Relaxed structures: Si0.65625Ge0.34375/Ge on Si0.5Ge0.5(001)

Each layer is strained to the substrate's lattice, and an alloy is one quasirandom cell.

A superlattice of the two layers (Ge67Si29), relaxed in r2SCAN:
96
Lattice="7.8362 0 0 0 7.8362 0 0 0 33.6067" pbc="T T T"
Si 0.03 0.004 0.69
Ge 3.941 3.923 0.684
Ge 7.814 3.915 0.694
Si 3.89 7.835 0.671
Si 1.972 0.019 2.042
Ge 5.867 7.831 2.02
Ge 1.965 3.898 2.101
Si 5.872 3.923 2.08
Si 1.991 1.921 3.436
Ge 5.844 1.971 3.443
Ge 1.965 5.918 3.469
Ge 5.872 5.865 3.469
Ge 0.031 1.928 4.805
Si 3.888 1.954 4.832
Si 0 5.906 4.831
Si 3.918 5.881 4.861
Si 3.914 0.006 6.179
Ge 0.012 3.941 6.193
Si 3.906 3.911 6.181
Si 0.003 7.814 6.191
Si 5.877 0.022 7.498
Si 5.854 3.898 7.53
Si 1.958 7.829 7.525
Si 1.983 3.925 7.557
Si 5.899 1.945 8.854
Si 1.938 1.952 8.855
Si 1.965 5.885 8.884
Ge 5.87 5.894 8.884
Si 0.002 1.933 10.206
Ge 3.918 1.928 10.212
Si 0.029 5.902 10.235
Si 3.888 5.908 10.242
Si 0.033 0.007 11.579
Ge 3.936 3.941 11.599
Ge 7.819 3.911 11.58
Si 3.886 7.816 11.603
Ge 5.878 7.826 12.929
Si 1.959 0.021 12.961
Ge 1.958 3.895 13.008
Si 5.879 3.926 12.976
Ge 5.849 1.975 14.341
Si 1.986 1.924 14.353
Ge 1.953 5.913 14.379
Ge 5.883 5.859 14.376
Ge 0.024 1.95 15.724
Si 3.895 1.951 15.726
Si 3.918 5.882 15.747
Si 0 5.883 15.757
Ge 3.92 0.002 17.121
Ge 0.009 3.936 17.134
Ge 3.908 3.914 17.11
Ge 7.833 7.814 17.149
Ge 5.87 0.001 18.572
Ge 1.963 3.921 18.57
Ge 5.872 3.915 18.553
Ge 1.965 7.832 18.57
Ge 1.96 1.959 19.996
Ge 5.875 1.962 19.996
Ge 1.963 5.876 20.002
Ge 5.872 5.873 19.993
Ge 0 1.96 21.426
Ge 3.918 1.959 21.429
Ge 3.919 5.877 21.432
Ge 7.834 5.876 21.425
Ge 3.919 0.001 22.861
Ge 7.835 0 22.858
Ge -0.001 3.918 22.859
Ge 3.918 3.917 22.861
Ge 1.958 0 24.292
Ge 5.878 0 24.292
Ge 1.958 3.918 24.291
Ge 5.877 3.918 24.292
Ge 1.959 1.96 25.724
Ge 5.877 1.96 25.724
Ge 1.959 5.876 25.724
Ge 5.877 5.877 25.723
Ge -0.001 1.961 27.156
Ge 3.919 1.962 27.156
Ge 0 5.876 27.155
Ge 3.918 5.876 27.156
Ge 0.001 0 28.582
Ge 3.917 0 28.584
Ge 3.92 3.919 28.592
Ge 7.834 3.919 28.59
Ge 1.958 0.002 30.014
Ge 5.878 0 30.009
Ge 1.958 3.918 30.019
Ge 5.879 3.919 30.031
Ge 5.877 1.946 31.45
Ge 1.96 1.958 31.448
Ge 1.956 5.88 31.443
Ge 5.881 5.892 31.454
Ge 0.001 1.932 32.885
Ge 3.918 1.936 32.883
Ge 0.007 5.905 32.893
Ge 3.912 5.904 32.877
